Relaxed structures: C2/m Pt3Si(110) on P-3m1 La2O2S(0001)

4 cells of Pt3Si(110) on 7 of La2O2S(0001), with [1-10] along [5-4-10]; the film is strained by −0.5% and −4.1% in the plane and +2.7% along its normal. The learned potential PET-MAD placed the film on the substrate, for up to three pairs of terminations. DFT then relaxed up to 6 Å on each side of the interface, with the rest of the substrate held and the rest of the film rigid, and the same atoms of each slab alone.

The interface (42 La, 42 O, 72 Pt, 21 S and 24 Si atoms), relaxed in r2SCAN+rVV10:
201
Lattice="-2.0212 10.5025 0 -8.0848 -7.0017 0 0 0 48" pbc="T T F"
O -8.09 -4.671 7.453
O -6.069 -1.17 7.453
O -2.026 -1.17 7.453
O -8.09 2.33 7.453
O -4.048 2.33 7.453
O -6.069 5.831 7.453
O -2.026 5.831 7.453
La -8.091 -2.337 8.021
La -4.048 -2.337 8.021
La -6.07 1.164 8.021
La -2.027 1.164 8.021
La -8.091 4.665 8.021
La -4.048 4.665 8.021
La -2.027 8.166 8.021
S -6.069 -3.5 9.989
S -8.09 0 9.989
S -4.047 0 9.989
S -0.005 0.001 9.989
S -6.069 3.501 9.989
S -2.026 3.501 9.989
S -4.047 7.002 9.989
La -8.092 -4.671 11.946
La -6.071 -1.17 11.946
La -2.028 -1.17 11.946
La -8.092 2.331 11.946
La -4.049 2.331 11.946
La -6.071 5.832 11.946
La -2.028 5.832 11.946
O -8.085 -2.334 12.578
O -4.042 -2.334 12.578
O -6.064 1.167 12.578
O -2.021 1.167 12.578
O -8.085 4.668 12.578
O -4.042 4.668 12.578
O -2.021 8.169 12.578
O -8.085 -4.668 14.358
O -6.064 -1.167 14.358
O -2.021 -1.167 14.358
O -8.085 2.334 14.358
O -4.042 2.334 14.358
O -6.064 5.835 14.358
O -2.021 5.835 14.358
La -8.085 -2.334 14.992
La -4.042 -2.334 14.992
La -6.064 1.167 14.992
La -2.021 1.167 14.992
La -8.085 4.668 14.992
La -4.042 4.668 14.992
La -2.021 8.169 14.992
S -6.064 -3.501 16.934
S -8.085 0 16.934
S -4.042 0 16.934
S 0 0 16.934
S -6.064 3.501 16.934
S -2.021 3.501 16.934
S -4.042 7.002 16.934
La -8.085 -4.668 18.875
La -6.064 -1.167 18.875
La -2.021 -1.167 18.875
La -8.085 2.334 18.875
La -4.042 2.334 18.875
La -6.064 5.835 18.875
La -2.021 5.835 18.875
O -8.085 -2.334 19.509
O -4.042 -2.334 19.509
O -6.064 1.167 19.509
O -2.021 1.167 19.509
O -8.085 4.668 19.509
O -4.042 4.668 19.509
O -2.021 8.169 19.509
O -8.085 -4.668 21.29
O -6.064 -1.167 21.29
O -2.021 -1.167 21.29
O -8.085 2.334 21.29
O -4.042 2.334 21.29
O -6.064 5.835 21.29
O -2.021 5.835 21.29
La -8.09 -2.33 21.924
La -4.045 -2.327 21.929
La -6.061 1.167 21.935
La -2.021 1.159 21.929
La -8.087 4.67 21.923
La -4.043 4.66 21.917
La -2.007 8.169 21.927
S -6.128 -3.515 23.829
S -8.096 0.006 23.838
S -4.018 0.034 23.858
S -2.076 3.443 23.907
S -10.084 3.499 23.903
S -6.016 3.533 23.87
S -3.993 6.973 23.863
La -2.03 5.734 25.73
La -6.097 -1.211 25.813
La -1.995 -1.238 25.841
La -7.92 2.504 25.784
La -6.141 6.014 25.778
La -8.139 -4.674 25.871
La -4.043 2.163 25.93
O -4.022 -2.237 26.029
O -8.181 -2.328 26.259
O -6.099 1.071 26.293
O -1.983 1.036 26.415
O -4.224 4.587 26.422
O -8.091 4.828 26.357
O -1.724 8.104 26.366
Si -9.45 0.942 28.011
Si -4.402 4.571 28.104
Pt -7.055 0.843 28.27
Pt -6.074 -4.999 28.438
Pt -8.259 -1.788 28.496
Pt -1.472 0.935 28.583
Pt -5.591 -2.288 28.847
Pt -6.313 3.43 28.78
Pt -2.685 6.212 28.821
Pt -2.454 3.478 28.877
Pt -3.74 8.692 28.914
Si -3.878 -0.776 28.954
Pt -4.31 1.504 29.044
Pt -5.438 6.521 28.96
Si -8.176 -4.186 29.118
Pt -9.307 2.994 29.1
Si -7.143 -1.546 30.579
Pt -7.699 1.301 30.77
Pt -6.641 -3.865 30.923
Pt -2.65 -0.266 30.96
Pt -3.65 4.828 31.02
Si -4.067 7.116 31
Pt -5.414 -0.127 31.198
Pt -0.253 0.927 31.2
Si -3.131 2.013 31.211
Si -8.115 3.565 31.189
Pt -6.396 5.132 31.217
Pt -1.205 6.128 31.195
Pt -4.233 -2.581 31.327
Pt -5.375 2.653 31.326
Pt -1.242 3.389 31.374
Pt -2.322 8.629 31.378
Pt -7.455 -0.232 33.247
Pt -6.46 -5.475 33.26
Si -4.751 -3.891 33.306
Pt -2.398 -1.899 33.308
Si -0.658 -0.363 33.311
Si -5.772 1.341 33.318
Pt -8.477 2.295 33.335
Pt -3.393 3.368 33.348
Si -1.627 4.92 33.287
Pt -7.461 -2.958 33.399
Pt -3.494 0.603 33.388
Pt -4.505 5.862 33.381
Pt -5.135 -1.564 33.787
Pt -1.093 1.937 33.787
Pt -6.146 3.687 33.787
Pt -2.103 7.188 33.787
Pt -8.819 -1.628 35.47
Pt -4.776 1.873 35.47
Pt -9.829 3.623 35.47
Pt -5.787 7.124 35.47
Pt -6.453 -0.265 35.916
Pt -2.411 3.236 35.916
Pt -7.464 4.986 35.916
Pt -3.421 8.487 35.916
Si -8.233 -4.584 35.984
Pt -6.491 -3.032 35.967
Si -4.191 -1.083 35.984
Pt -2.448 0.469 35.967
Si -9.244 0.668 35.984
Pt -7.501 2.219 35.967
Si -5.202 4.168 35.984
Pt -3.459 5.72 35.967
Pt -8.583 -3.066 37.891
Pt -4.541 0.435 37.891
Pt -9.594 2.185 37.891
Pt -5.552 5.686 37.891
Pt -4.589 -2.324 37.995
Pt -0.546 1.176 37.995
Pt -5.599 2.927 37.995
Pt -1.557 6.428 37.995
Si -6.816 -1.606 38.276
Si -2.774 1.895 38.276
Si -7.827 3.646 38.276
Si -3.785 7.146 38.276
Pt -6.216 -4.547 38.391
Pt -2.174 -1.047 38.391
Pt -7.227 0.704 38.391
Pt -3.184 4.205 38.391
Pt -5.699 -0.85 40.3
Pt -1.657 2.651 40.3
Pt -6.71 4.401 40.3
Pt -2.667 7.902 40.3
Pt -7.359 -3.011 40.4
Pt -3.317 0.489 40.4
Pt -8.37 2.24 40.4
Pt -4.327 5.741 40.4
Pt -7.483 -5.818 40.574
Si -5.165 -3.817 40.569
Pt -3.441 -2.317 40.574
Pt -8.494 -0.567 40.574
Si -1.123 -0.316 40.569
Si -6.176 1.434 40.569
Pt -4.451 2.934 40.574
Si -2.134 4.935 40.569

The strained slab of C2/m Pt3Si(110) alone (72 Pt and 24 Si atoms), relaxed in r2SCAN+rVV10:
96
Lattice="-2.0212 10.5025 0 -8.0848 -7.0017 0 0 0 25.6" pbc="T T F"
Pt -8.202 -2.063 6.723
Pt -9.214 3.185 6.726
Si -7.755 -4.32 6.929
Si -8.764 0.93 6.93
Pt -5.405 -2.367 6.975
Si -3.653 -0.878 6.972
Pt -6.56 0.12 6.984
Pt -1.37 1.135 7.041
Pt -6.417 2.884 6.976
Pt -2.458 3.58 7.033
Si -4.661 4.37 6.971
Pt -7.573 5.371 6.984
Pt -2.379 6.387 7.041
Pt -3.472 8.83 7.035
Pt -4.122 1.406 7.379
Pt -5.133 6.653 7.38
Si -7.05 -1.533 8.722
Si -8.062 3.719 8.724
Pt -2.591 -0.354 9.135
Pt -3.601 4.898 9.135
Pt -6.688 -3.804 9.164
Pt -7.698 1.448 9.164
Pt -8.195 -6.111 9.496
Pt -9.204 -0.86 9.496
Si -3.086 1.914 9.528
Si -4.097 7.165 9.526
Pt -4.307 -2.536 9.598
Pt -5.382 -0.073 9.608
Pt -5.317 2.716 9.598
Pt -1.272 3.378 9.569
Pt -6.393 5.178 9.607
Pt -2.283 8.629 9.567
Pt -6.434 -5.524 11.549
Si -0.555 -0.359 11.512
Pt -7.445 -0.273 11.549
Si -1.566 4.893 11.512
Si -4.775 -3.893 11.592
Pt -2.352 -1.859 11.57
Pt -3.462 0.613 11.618
Si -5.785 1.358 11.592
Pt -3.362 3.393 11.57
Pt -4.473 5.864 11.617
Pt -7.44 -3.003 11.676
Pt -8.451 2.248 11.676
Pt -5.115 -1.568 12.044
Pt -1.072 1.933 12.044
Pt -6.125 3.683 12.044
Pt -2.083 7.184 12.044
Pt -8.798 -1.632 13.728
Pt -4.756 1.869 13.728
Pt -9.809 3.619 13.728
Pt -5.766 7.12 13.728
Si -8.213 -4.588 14.241
Pt -6.47 -3.036 14.225
Si -4.171 -1.087 14.241
Pt -6.433 -0.269 14.174
Pt -2.428 0.465 14.225
Si -9.224 0.664 14.241
Pt -7.481 2.215 14.225
Pt -2.39 3.232 14.174
Si -5.181 4.164 14.241
Pt -7.443 4.982 14.174
Pt -3.439 5.716 14.225
Pt -3.401 8.483 14.174
Pt -8.563 -3.07 16.149
Pt -4.521 0.431 16.149
Pt -9.574 2.181 16.149
Pt -5.531 5.682 16.149
Pt -4.568 -2.328 16.253
Pt -0.526 1.172 16.253
Pt -5.579 2.923 16.253
Pt -1.536 6.423 16.253
Si -6.796 -1.61 16.533
Si -2.754 1.891 16.533
Si -7.807 3.641 16.533
Si -3.764 7.142 16.533
Pt -6.195 -4.551 16.649
Pt -2.153 -1.051 16.649
Pt -7.206 0.7 16.649
Pt -3.164 4.201 16.649
Pt -5.679 -0.854 18.557
Pt -1.636 2.647 18.557
Pt -6.689 4.397 18.557
Pt -2.647 7.898 18.557
Pt -7.339 -3.015 18.657
Pt -3.296 0.485 18.657
Pt -8.349 2.236 18.657
Pt -4.307 5.737 18.657
Pt -7.463 -5.822 18.831
Si -5.145 -3.821 18.826
Pt -3.42 -2.321 18.831
Pt -8.473 -0.571 18.831
Si -1.103 -0.32 18.826
Si -6.156 1.43 18.826
Pt -4.431 2.93 18.831
Si -2.113 4.931 18.826

The interface (42 La, 42 O, 72 Pt, 21 S and 24 Si atoms), relaxed in r2SCAN+rVV10:
201
Lattice="-2.0212 10.5025 0 -8.0848 -7.0017 0 0 0 48" pbc="T T F"
O -8.09 -4.671 7.439
O -6.069 -1.17 7.439
O -2.026 -1.17 7.439
O -8.09 2.33 7.439
O -4.048 2.33 7.439
O -6.069 5.831 7.439
O -2.026 5.831 7.439
La -8.091 -2.337 8.008
La -4.048 -2.337 8.008
La -6.07 1.164 8.008
La -2.027 1.164 8.008
La -8.091 4.665 8.008
La -4.048 4.665 8.008
La -2.027 8.166 8.008
S -6.069 -3.5 9.975
S -8.09 0 9.975
S -4.047 0 9.975
S -0.005 0.001 9.975
S -6.069 3.501 9.975
S -2.026 3.501 9.975
S -4.047 7.002 9.975
La -8.092 -4.671 11.932
La -6.071 -1.17 11.932
La -2.028 -1.17 11.932
La -8.092 2.331 11.932
La -4.049 2.331 11.932
La -6.071 5.832 11.932
La -2.028 5.832 11.932
O -8.085 -2.334 12.564
O -4.042 -2.334 12.564
O -6.064 1.167 12.564
O -2.021 1.167 12.564
O -8.085 4.668 12.564
O -4.042 4.668 12.564
O -2.021 8.169 12.564
O -8.085 -4.668 14.344
O -6.064 -1.167 14.344
O -2.021 -1.167 14.344
O -8.085 2.334 14.344
O -4.042 2.334 14.344
O -6.064 5.835 14.344
O -2.021 5.835 14.344
La -8.085 -2.334 14.979
La -4.042 -2.334 14.979
La -6.064 1.167 14.979
La -2.021 1.167 14.979
La -8.085 4.668 14.979
La -4.042 4.668 14.979
La -2.021 8.169 14.979
S -6.064 -3.501 16.92
S -8.085 0 16.92
S -4.042 0 16.92
S 0 0 16.92
S -6.064 3.501 16.92
S -2.021 3.501 16.92
S -4.042 7.002 16.92
La -8.085 -4.668 18.861
La -6.064 -1.167 18.861
La -2.021 -1.167 18.861
La -8.085 2.334 18.861
La -4.042 2.334 18.861
La -6.064 5.835 18.861
La -2.021 5.835 18.861
O -8.085 -2.334 19.496
O -4.042 -2.334 19.496
O -6.064 1.167 19.496
O -2.021 1.167 19.496
O -8.085 4.668 19.496
O -4.042 4.668 19.496
O -2.021 8.169 19.496
O -8.085 -4.668 21.276
O -6.064 -1.167 21.276
O -2.021 -1.167 21.276
O -8.085 2.334 21.276
O -4.042 2.334 21.276
O -6.064 5.835 21.276
O -2.021 5.835 21.276
La -8.082 -2.331 21.91
La -4.03 -2.333 21.911
La -6.061 1.167 21.914
La -2.028 1.17 21.913
La -8.081 4.661 21.91
La -4.042 4.671 21.916
La -2.028 8.166 21.913
S -6.003 -3.497 23.803
S -0.065 -0.03 23.849
S -2.04 3.504 23.832
S -8.076 0.043 23.855
S -4.045 0.012 23.917
S -6.027 3.449 23.862
S -4.039 7.024 23.854
La -8.026 -4.654 25.75
La -6.064 -1.275 25.759
La -8.194 2.407 25.777
La -6.037 5.768 25.78
La -1.957 5.829 25.776
La -2.081 -1.136 25.881
La -3.987 2.415 25.864
O -8.028 -2.346 26.117
O -8.059 4.65 26.066
O -1.986 1.296 26.339
O -3.969 4.752 26.338
O -6.152 1.144 26.431
O -2.156 8.136 26.386
O -3.972 -2.461 26.461
Si -6.21 1.065 28.11
Pt -1.786 2.182 28.441
Pt -2.656 7.714 28.447
Pt -3.471 -2.763 28.612
Pt -4.152 5.239 28.573
Pt -5.764 -1.151 28.741
Pt -6.655 4.096 28.652
Pt -7.374 -6.09 28.792
Pt -7.477 -3.356 28.769
Pt -3.352 0.014 28.815
Pt -8.429 -0.815 28.859
Pt -8.29 1.927 28.872
Pt -4.494 2.426 28.939
Si -5.275 -4.202 29.046
Si -1.942 4.456 28.984
Si -1.057 -0.556 29.054
Si -4.974 4.112 30.664
Si -7.901 -4.665 30.778
Si -3.963 -1.184 30.796
Pt -2.601 6.059 30.785
Si -8.902 0.559 30.856
Pt -3.723 8.513 30.896
Pt -5.664 -2.769 31.008
Pt -1.577 0.831 30.993
Pt -6.627 2.473 31.019
Pt -2.708 3.259 30.958
Pt -6.731 -0.287 31.135
Pt -7.73 4.95 31.097
Pt -5.326 6.375 31.201
Pt -8.433 -2.427 31.427
Pt -4.345 1.088 31.437
Pt -9.426 2.819 31.408
Pt -4.031 4.586 33
Pt -7.042 -4.205 33.123
Pt -2.99 -0.736 33.058
Pt -8.061 1.056 33.136
Pt -4.672 -2.843 33.537
Pt -0.629 0.657 33.537
Pt -5.682 2.408 33.537
Pt -1.64 5.909 33.537
Si -7.463 -1.911 33.605
Pt -5.72 -0.359 33.588
Si -3.42 1.59 33.605
Pt -1.678 3.141 33.588
Si -8.473 3.34 33.605
Pt -6.731 4.892 33.588
Si -4.431 6.841 33.605
Pt -2.688 8.393 33.588
Pt -6.795 -5.68 35.601
Si -5.053 -4.127 35.585
Pt -2.752 -2.179 35.601
Si -1.011 -0.626 35.585
Pt -7.805 -0.429 35.601
Si -6.064 1.124 35.585
Pt -3.763 3.072 35.601
Si -2.021 4.625 35.585
Pt -7.843 -3.195 35.654
Pt -3.801 0.306 35.654
Pt -8.854 2.056 35.654
Pt -4.811 5.557 35.654
Pt -5.474 -1.832 36.101
Pt -1.431 1.669 36.101
Pt -6.484 3.42 36.101
Pt -2.442 6.92 36.101
Pt -5.141 1.604 37.747
Pt -1.099 5.105 37.747
Pt -6.152 6.855 37.747
Pt -2.11 10.356 37.747
Pt -6.888 -3.305 38.243
Pt -6.794 -0.553 38.162
Pt -2.846 0.195 38.243
Pt -7.899 1.946 38.243
Pt -2.752 2.948 38.162
Pt -7.804 4.698 38.162
Pt -3.857 5.447 38.243
Pt -3.762 8.199 38.162
Si -4.556 -1.379 38.377
Si -0.514 2.122 38.377
Si -5.567 3.872 38.377
Si -1.525 7.373 38.377
Pt -4.955 0.103 40.308
Pt -0.912 3.604 40.308
Pt -5.965 5.354 40.308
Pt -1.923 8.855 40.308
Pt -5.005 -2.653 40.367
Si -7.225 -1.88 40.376
Pt -0.963 0.847 40.367
Si -3.182 1.621 40.376
Pt -6.016 2.598 40.367
Si -8.235 3.371 40.376
Pt -1.973 6.099 40.367
Si -4.193 6.872 40.376
Pt -6.661 -4.873 40.579
Pt -2.619 -1.372 40.579
Pt -7.672 0.378 40.579
Pt -3.629 3.879 40.579

The strained slab of C2/m Pt3Si(110) alone (72 Pt and 24 Si atoms), relaxed in r2SCAN+rVV10:
96
Lattice="-2.0212 10.5025 0 -8.0848 -7.0017 0 0 0 25.6" pbc="T T F"
Pt -5.772 -1.192 6.808
Pt -1.73 2.309 6.808
Pt -6.783 4.06 6.808
Pt -2.74 7.56 6.808
Si -5.232 -4.192 6.99
Pt -7.436 -3.419 6.998
Si -1.19 -0.692 6.991
Pt -3.394 0.082 6.998
Si -6.243 1.059 6.99
Pt -8.447 1.833 6.998
Si -2.2 4.56 6.991
Pt -4.405 5.333 6.998
Pt -7.498 -6.18 7.079
Pt -3.455 -2.679 7.078
Pt -8.508 -0.929 7.079
Pt -4.466 2.572 7.079
Si -7.908 -4.686 8.988
Si -3.867 -1.186 8.988
Si -8.919 0.565 8.988
Si -4.878 4.066 8.988
Pt -5.595 -2.764 9.142
Pt -1.552 0.738 9.143
Pt -6.605 2.487 9.142
Pt -2.563 5.989 9.143
Pt -6.679 -0.278 9.228
Pt -2.637 3.224 9.228
Pt -7.689 4.974 9.229
Pt -3.647 8.475 9.228
Pt -8.351 -2.414 9.629
Pt -4.308 1.087 9.629
Pt -9.361 2.838 9.629
Pt -5.318 6.339 9.629
Pt -7 -4.235 11.284
Pt -2.957 -0.734 11.284
Pt -8.01 1.017 11.284
Pt -3.968 4.517 11.284
Pt -4.63 -2.868 11.74
Pt -0.588 0.633 11.74
Pt -5.641 2.383 11.74
Pt -1.599 5.884 11.74
Si -7.421 -1.936 11.807
Pt -5.679 -0.384 11.791
Si -3.379 1.565 11.807
Pt -1.636 3.117 11.791
Si -8.432 3.315 11.807
Pt -6.689 4.867 11.791
Si -4.39 6.816 11.807
Pt -2.647 8.368 11.791
Pt -6.753 -5.705 13.804
Si -5.012 -4.152 13.788
Pt -2.711 -2.204 13.804
Si -0.969 -0.651 13.788
Pt -7.764 -0.453 13.804
Si -6.022 1.099 13.788
Pt -3.721 3.047 13.804
Si -1.98 4.6 13.788
Pt -7.802 -3.22 13.857
Pt -3.76 0.281 13.857
Pt -8.813 2.032 13.857
Pt -4.77 5.532 13.857
Pt -5.433 -1.856 14.304
Pt -1.39 1.645 14.304
Pt -6.443 3.395 14.304
Pt -2.401 6.896 14.304
Pt -5.1 1.579 15.95
Pt -1.058 5.08 15.95
Pt -6.111 6.83 15.95
Pt -2.068 10.331 15.95
Pt -6.847 -3.33 16.446
Pt -6.753 -0.578 16.365
Pt -2.805 0.171 16.446
Pt -7.858 1.921 16.446
Pt -2.71 2.923 16.365
Pt -7.763 4.673 16.365
Pt -3.815 5.422 16.446
Pt -3.721 8.174 16.365
Si -4.515 -1.404 16.58
Si -0.473 2.097 16.58
Si -5.526 3.847 16.58
Si -1.483 7.348 16.58
Pt -4.913 0.078 18.511
Pt -0.871 3.579 18.511
Pt -5.924 5.33 18.511
Pt -1.882 8.831 18.511
Pt -4.964 -2.678 18.57
Si -7.184 -1.905 18.579
Pt -0.921 0.823 18.57
Si -3.141 1.596 18.579
Pt -5.974 2.573 18.57
Si -8.194 3.347 18.579
Pt -1.932 6.074 18.57
Si -4.152 6.847 18.579
Pt -6.62 -4.898 18.782
Pt -2.577 -1.397 18.782
Pt -7.63 0.354 18.782
Pt -3.588 3.854 18.782
